Relaxed structures: Ti3GeN

One point defect at a time was put into Ti3GeN: N vacancy; Ti vacancy (14-fold site); C interstitial. The perfect cell has 30 atoms. Its lattice was held, and the atoms relaxed.

Ti3GeN (Cmcm), relaxed in r2SCAN+D3(BJ):
{"group": "Cmcm", "cell": {"a": 3.155, "b": 10.369, "c": 8.033}, "sites": [["Ge", "4c", 0, 0.2536, 0.75], ["N", "4a", 0, 0, 0], ["Ti", "4c", 0, 0.049, 0.25], ["Ti", "8f", 0, 0.3724, 0.0475]]}

A neutral N vacancy in Ti3GeN (Cmcm), 30-atom cell, relaxed in r2SCAN:
{"group": "C2/m", "cell": {"a": 10.442, "b": 9.512, "c": 8.068, "beta": 90.0}, "sites": [["Ge", "4i", 0.2456, 0, 0.7552], ["Ge", "8j", 0.2449, 0.1645, 0.2522], ["N", "2c", 0, 0, 0.5], ["N", "4g", 0, 0.3383, 0], ["N", "4h", 0, 0.3331, 0.5], ["Ti", "4i", 0.0414, 0, 0.2419], ["Ti", "4i", 0.1267, 0.5, 0.5462], ["Ti", "4i", 0.1291, 0.5, 0.9524], ["Ti", "8j", 0.0501, 0.3354, 0.2497], ["Ti", "8j", 0.1271, 0.1671, 0.5427], ["Ti", "8j", 0.1306, 0.1793, 0.9556]]}

A neutral N vacancy in Ti3GeN (Cmcm), 30-atom cell, relaxed in PBEsol:
{"group": "C2/m", "cell": {"a": 10.357, "b": 9.431, "c": 8.041, "beta": 90.0}, "sites": [["Ge", "4i", 0.2452, 0, 0.7549], ["Ge", "8j", 0.2457, 0.1643, 0.252], ["N", "2c", 0, 0, 0.5], ["N", "4g", 0, 0.3377, 0], ["N", "4h", 0, 0.3332, 0.5], ["Ti", "4i", 0.0403, 0, 0.243], ["Ti", "4i", 0.1264, 0.5, 0.5449], ["Ti", "4i", 0.1286, 0.5, 0.9536], ["Ti", "8j", 0.0492, 0.3352, 0.2496], ["Ti", "8j", 0.127, 0.1672, 0.5417], ["Ti", "8j", 0.1307, 0.1789, 0.9564]]}

A neutral N vacancy in Ti3GeN (Cmcm), 30-atom cell, relaxed in r2SCAN+D3(BJ):
{"group": "C2/m", "cell": {"a": 10.369, "b": 9.465, "c": 8.033, "beta": 90.0}, "sites": [["Ge", "4i", 0.2455, 0, 0.7551], ["Ge", "8j", 0.2452, 0.1647, 0.2522], ["N", "2c", 0, 0, 0.5], ["N", "4g", 0, 0.3382, 0], ["N", "4h", 0, 0.3332, 0.5], ["Ti", "4i", 0.0416, 0, 0.2412], ["Ti", "4i", 0.1273, 0.5, 0.546], ["Ti", "4i", 0.1298, 0.5, 0.9527], ["Ti", "8j", 0.05, 0.3354, 0.2497], ["Ti", "8j", 0.1276, 0.1669, 0.5427], ["Ti", "8j", 0.1309, 0.1787, 0.9559]]}

A neutral Ti vacancy (14-fold site) in Ti3GeN (Cmcm), 30-atom cell, relaxed in r2SCAN:
{"group": "Amm2", "cell": {"a": 8.068, "b": 9.512, "c": 10.442}, "sites": [["Ge", "2a", 0, 0, 0.0774], ["Ge", "2b", 0.5, 0, 0.5907], ["Ge", "4d", 0, 0.1546, 0.575], ["Ge", "4e", 0.5, 0.1727, 0.0843], ["N", "4c", 0.2555, 0, 0.3305], ["N", "8f", 0.248, 0.1692, 0.8348], ["Ti", "2b", 0.5, 0, 0.2762], ["Ti", "4c", 0.2052, 0, 0.7113], ["Ti", "4c", 0.298, 0, 0.962], ["Ti", "4d", 0, 0.1657, 0.8834], ["Ti", "4e", 0.5, 0.1699, 0.7892], ["Ti", "8f", 0.2003, 0.1625, 0.208], ["Ti", "8f", 0.2937, 0.1598, 0.4578]]}

A neutral Ti vacancy (14-fold site) in Ti3GeN (Cmcm), 30-atom cell, relaxed in PBEsol:
{"group": "Amm2", "cell": {"a": 8.041, "b": 9.431, "c": 10.357}, "sites": [["Ge", "2a", 0, 0, 0.0783], ["Ge", "2b", 0.5, 0, 0.5894], ["Ge", "4d", 0, 0.1546, 0.5757], ["Ge", "4e", 0.5, 0.1724, 0.0837], ["N", "4c", 0.2539, 0, 0.3306], ["N", "8f", 0.2482, 0.1691, 0.8348], ["Ti", "2b", 0.5, 0, 0.2777], ["Ti", "4c", 0.2066, 0, 0.7114], ["Ti", "4c", 0.2966, 0, 0.9617], ["Ti", "4d", 0, 0.1653, 0.8824], ["Ti", "4e", 0.5, 0.1698, 0.79], ["Ti", "8f", 0.2015, 0.163, 0.208], ["Ti", "8f", 0.2929, 0.1603, 0.4577]]}

A neutral Ti vacancy (14-fold site) in Ti3GeN (Cmcm), 30-atom cell, relaxed in r2SCAN+D3(BJ):
{"group": "Amm2", "cell": {"a": 8.033, "b": 9.465, "c": 10.369}, "sites": [["Ge", "2a", 0, 0, 0.0774], ["Ge", "2b", 0.5, 0, 0.5903], ["Ge", "4d", 0, 0.1542, 0.5747], ["Ge", "4e", 0.5, 0.1725, 0.0843], ["N", "4c", 0.2545, 0, 0.3307], ["N", "8f", 0.2481, 0.1691, 0.8347], ["Ti", "2b", 0.5, 0, 0.2768], ["Ti", "4c", 0.2053, 0, 0.7109], ["Ti", "4c", 0.2982, 0, 0.9625], ["Ti", "4d", 0, 0.1658, 0.8834], ["Ti", "4e", 0.5, 0.1698, 0.789], ["Ti", "8f", 0.1999, 0.1627, 0.2075], ["Ti", "8f", 0.2936, 0.16, 0.4585]]}

A neutral C interstitial in Ti3GeN (Cmcm), 30-atom cell, relaxed in r2SCAN:
{"group": "Amm2", "cell": {"a": 8.068, "b": 9.512, "c": 10.442}, "sites": [["C", "2a", 0, 0, 0.2201], ["Ge", "2a", 0, 0, 0.0442], ["Ge", "2b", 0.5, 0, 0.5937], ["Ge", "4d", 0, 0.1752, 0.5905], ["Ge", "4e", 0.5, 0.16, 0.0966], ["N", "4c", 0.2601, 0, 0.3536], ["N", "8f", 0.2524, 0.169, 0.8365], ["Ti", "2a", 0, 0, 0.4095], ["Ti", "2b", 0.5, 0, 0.3005], ["Ti", "4c", 0.2002, 0, 0.7082], ["Ti", "4c", 0.3058, 0, 0.9582], ["Ti", "4d", 0, 0.1731, 0.8745], ["Ti", "4e", 0.5, 0.1697, 0.7847], ["Ti", "8f", 0.1944, 0.1537, 0.214], ["Ti", "8f", 0.2987, 0.1706, 0.4698]]}

A neutral C interstitial in Ti3GeN (Cmcm), 30-atom cell, relaxed in PBEsol:
{"group": "Amm2", "cell": {"a": 8.041, "b": 9.431, "c": 10.357}, "sites": [["C", "2a", 0, 0, 0.2216], ["Ge", "2a", 0, 0, 0.0444], ["Ge", "2b", 0.5, 0, 0.5918], ["Ge", "4d", 0, 0.1759, 0.5916], ["Ge", "4e", 0.5, 0.1584, 0.096], ["N", "4c", 0.2587, 0, 0.354], ["N", "8f", 0.2521, 0.1692, 0.8357], ["Ti", "2a", 0, 0, 0.411], ["Ti", "2b", 0.5, 0, 0.3034], ["Ti", "4c", 0.2016, 0, 0.7081], ["Ti", "4c", 0.3045, 0, 0.9566], ["Ti", "4d", 0, 0.1732, 0.8733], ["Ti", "4e", 0.5, 0.17, 0.7847], ["Ti", "8f", 0.1959, 0.1536, 0.2147], ["Ti", "8f", 0.2974, 0.1716, 0.4698]]}

A neutral C interstitial in Ti3GeN (Cmcm), 30-atom cell, relaxed in r2SCAN+D3(BJ):
{"group": "Amm2", "cell": {"a": 8.033, "b": 9.465, "c": 10.369}, "sites": [["C", "2a", 0, 0, 0.2203], ["Ge", "2a", 0, 0, 0.0439], ["Ge", "2b", 0.5, 0, 0.5937], ["Ge", "4d", 0, 0.1753, 0.5908], ["Ge", "4e", 0.5, 0.1602, 0.0963], ["N", "4c", 0.2599, 0, 0.3535], ["N", "8f", 0.2523, 0.1691, 0.8364], ["Ti", "2a", 0, 0, 0.41], ["Ti", "2b", 0.5, 0, 0.3], ["Ti", "4c", 0.2003, 0, 0.7079], ["Ti", "4c", 0.3058, 0, 0.9588], ["Ti", "4d", 0, 0.1735, 0.8745], ["Ti", "4e", 0.5, 0.1697, 0.7849], ["Ti", "8f", 0.1948, 0.1538, 0.2134], ["Ti", "8f", 0.2986, 0.1705, 0.4703]]}
